Relaxed surfaces of AlN (P63mc)

Miller indices refer to the conventional cell with roughly a = 3.1 Å, c = 10.0 Å. A slab's termination, or an adsorbate's site, needn't be the most stable one. Unless it was free, the lattice is the bulk crystal's, which may come from another functional.

A (11-20) slab (28 Al and 28 N atoms), relaxed in r2SCAN:
56
Lattice="5.3647 0 0 0 10.0343 0 0 0 23.212" pbc="T T F"
N 0.04 1.853 6.966
N 1.809 4.362 6.979
N 5.324 6.871 6.966
N 3.556 9.379 6.979
Al 5.176 0.091 7.128
Al 0.188 5.108 7.128
Al 1.65 2.599 7.161
Al 3.715 7.616 7.161
N 2.704 1.878 8.502
Al 4.484 2.506 8.456
N 4.498 4.388 8.491
Al 2.718 4.995 8.46
N 2.661 6.895 8.502
Al 0.88 7.523 8.456
N 0.866 9.405 8.491
Al 2.647 10.012 8.46
N 0.004 1.893 10.051
Al 1.799 2.508 10.069
N 1.817 4.4 10.052
Al 0.023 5.005 10.064
N 5.36 6.91 10.051
Al 3.566 7.526 10.069
N 3.548 9.417 10.052
Al 5.341 10.023 10.064
N 2.692 1.887 11.606
Al 4.482 2.506 11.606
N 4.488 4.397 11.606
Al 2.697 5.003 11.606
N 2.672 6.904 11.606
Al 0.882 7.523 11.606
N 0.876 9.415 11.606
Al 2.667 10.02 11.606
Al 1.799 2.508 13.143
Al 0.023 5.005 13.148
Al 3.566 7.526 13.143
Al 5.341 10.023 13.148
N 0.004 1.893 13.161
N 1.817 4.4 13.16
N 5.36 6.91 13.161
N 3.548 9.417 13.16
N 2.704 1.878 14.71
N 4.498 4.388 14.721
N 2.661 6.895 14.71
N 0.866 9.405 14.721
Al 4.484 2.506 14.756
Al 2.718 4.995 14.752
Al 0.88 7.523 14.756
Al 2.647 10.012 14.752
Al 5.176 0.091 16.083
Al 1.65 2.599 16.051
Al 0.188 5.108 16.083
Al 3.715 7.616 16.051
N 0.04 1.853 16.246
N 1.809 4.362 16.233
N 5.324 6.871 16.246
N 3.556 9.379 16.233

A (21-30) slab (44 Al and 44 N atoms), relaxed in r2SCAN:
88
Lattice="8.1947 0 0 0 10.0343 0 0 0 24.7343" pbc="T T F"
N 0.595 9.374 6.971
Al 0.726 7.637 7.182
N 2.419 1.865 7.315
N 2.323 6.856 7.297
Al 2.142 0.108 7.425
Al 2.546 5.104 7.502
N 4.157 4.36 7.676
Al 3.957 2.59 7.827
N 5.843 9.393 7.991
Al 7.527 0.1 8.115
N 7.571 6.809 8.2
Al 5.916 7.653 8.194
N 7.636 1.924 8.346
Al 7.706 4.998 8.541
Al 1.155 2.475 8.556
N 1.219 4.385 8.61
Al 2.947 7.535 8.928
N 2.928 9.409 8.961
Al 4.731 4.983 9.314
N 4.688 6.883 9.32
Al 4.693 10.026 9.266
N 4.719 1.886 9.353
Al 6.494 2.473 9.634
N 6.468 4.387 9.706
Al 0.023 7.56 10.041
N 8.182 9.412 9.969
Al 1.732 0.001 10.312
N 1.777 1.904 10.337
N 1.763 6.894 10.31
Al 1.802 4.992 10.373
Al 3.526 2.499 10.695
N 3.549 4.396 10.689
Al 5.256 7.535 11.031
N 5.249 9.415 11.006
N 7.02 6.902 11.34
Al 7.014 10.024 11.313
N 7.028 1.89 11.378
Al 7.039 4.999 11.407
Al 0.593 2.502 11.673
N 0.606 4.398 11.698
Al 2.332 7.521 12.017
N 2.331 9.413 12.001
Al 4.085 10.02 12.348
N 4.108 1.884 12.381
Al 4.109 5.003 12.387
N 4.087 6.902 12.354
Al 5.862 2.504 12.717
N 5.863 4.396 12.733
N 7.589 9.415 13.037
Al 7.602 7.519 13.062
Al 1.156 10.016 13.327
N 1.175 1.885 13.395
Al 1.181 5.007 13.421
N 1.166 6.907 13.356
Al 2.939 2.518 13.703
N 2.946 4.398 13.728
Al 4.669 7.516 14.04
N 4.646 9.413 14.045
N 6.431 1.877 14.424
Al 6.462 5.018 14.423
N 6.418 6.921 14.398
Al 6.393 10.009 14.361
Al 8.172 2.543 14.693
N 0.012 4.395 14.765
N 1.727 9.405 15.029
Al 1.701 7.49 15.1
N 3.507 1.866 15.414
N 3.475 6.903 15.382
Al 3.463 10 15.421
Al 3.502 5.009 15.468
Al 5.248 2.518 15.807
N 5.267 4.392 15.773
N 6.976 9.403 16.124
Al 7.04 7.492 16.178
Al 0.489 10.015 16.194
N 0.558 6.942 16.388
N 0.624 1.792 16.534
Al 2.278 2.636 16.54
Al 0.667 5.117 16.619
N 2.352 4.376 16.744
Al 4.238 7.607 16.907
N 4.037 9.377 17.058
Al 5.649 0.087 17.232
Al 6.053 5.125 17.309
N 5.871 1.839 17.437
N 5.776 6.882 17.42
Al 7.468 2.62 17.552
N 7.6 4.357 17.763

A (10-10) slab (16 Al and 16 N atoms), relaxed in r2SCAN:
32
Lattice="3.0973 0 0 0 10.0343 0 0 0 23.7553" pbc="T T F"
N 0 9.392 6.988
Al 0 7.672 7.186
Al 1.549 0.132 7.628
N 1.549 6.771 7.718
N 1.549 1.955 7.921
Al 1.549 4.964 8.116
Al 0 2.439 8.702
N 0 4.384 8.812
N 1.549 9.413 9.601
Al 1.549 7.576 9.683
Al 0 0.004 10.451
N 0 6.886 10.492
N 0 1.896 10.58
Al 0 4.992 10.638
Al 1.549 2.498 11.426
N 1.549 4.393 11.477
Al 0 7.515 12.329
N 0 9.41 12.278
Al 1.549 10.009 13.118
N 1.549 6.913 13.176
N 1.549 1.869 13.263
Al 1.549 5.021 13.305
Al 0 2.559 14.072
N 0 4.396 14.155
N 1.549 9.402 14.944
Al 1.549 7.456 15.054
Al 0 9.982 15.64
N 0 6.972 15.834
N 0 1.754 16.038
Al 0 5.149 16.128
Al 1.549 2.655 16.57
N 1.549 4.375 16.768

A (20-21) slab (32 Al and 32 N atoms), relaxed in r2SCAN with the first 24 atoms held:
64
Lattice="3.0973 0 0 1.5487 20.247 0 0 0 24.5837" pbc="T T F"
N 3.097 6.142 10.423
Al 1.549 1.663 10.727
Al 3.097 9.23 10.836
Al 1.549 16.819 10.948
N 1.549 3.537 10.977
N 3.097 11.114 11.088
N 1.549 18.692 11.199
Al 3.097 14.203 11.501
N 3.097 16.087 11.752
Al 1.549 11.609 12.056
Al 3.097 19.176 12.165
Al 3.097 6.518 12.277
N 1.549 13.483 12.306
N 1.549 0.813 12.417
N 3.097 8.391 12.528
Al 1.549 3.902 12.83
N 1.549 5.786 13.082
Al 3.097 1.308 13.385
Al 1.549 8.875 13.495
N 3.097 3.181 13.636
Al 3.097 16.463 13.607
N 1.549 10.759 13.746
N 3.097 18.337 13.857
Al 1.549 13.847 14.159
N 1.549 2.488 7.085
Al 3.097 7.291 7.185
N 3.097 9.04 7.293
Al 1.549 4.377 7.635
N 1.549 6.342 7.572
Al 3.097 2.165 7.993
Al 1.549 9.709 8.014
N 3.097 4.046 8.497
N 1.549 11.564 8.47
Al 3.097 17.166 8.49
N 3.097 18.894 8.647
N 1.549 16.211 8.898
Al 1.549 14.317 8.963
Al 3.097 11.864 9.335
Al 1.549 19.55 9.411
Al 1.549 6.887 9.624
N 3.097 1.174 9.698
N 3.097 13.789 9.683
N 1.549 8.751 9.881
Al 3.097 4.276 10.272
N 1.549 15.709 14.326
Al 3.097 11.302 14.668
Al 1.549 18.795 14.88
Al 1.549 6.099 14.96
N 3.097 13.152 14.996
N 3.097 0.409 15.147
N 1.549 8.054 15.175
Al 3.097 3.714 15.696
N 3.097 5.594 15.726
Al 1.549 1.226 15.81
Al 3.097 8.409 15.981
Al 1.549 15.947 16.135
N 1.549 2.898 16.264
N 3.097 10.237 16.533
N 1.549 17.835 16.557
Al 3.097 13.56 17.001
N 3.097 15.497 17.019
Al 1.549 11.053 17.157
Al 3.097 17.41 17.513
N 1.549 12.758 17.552
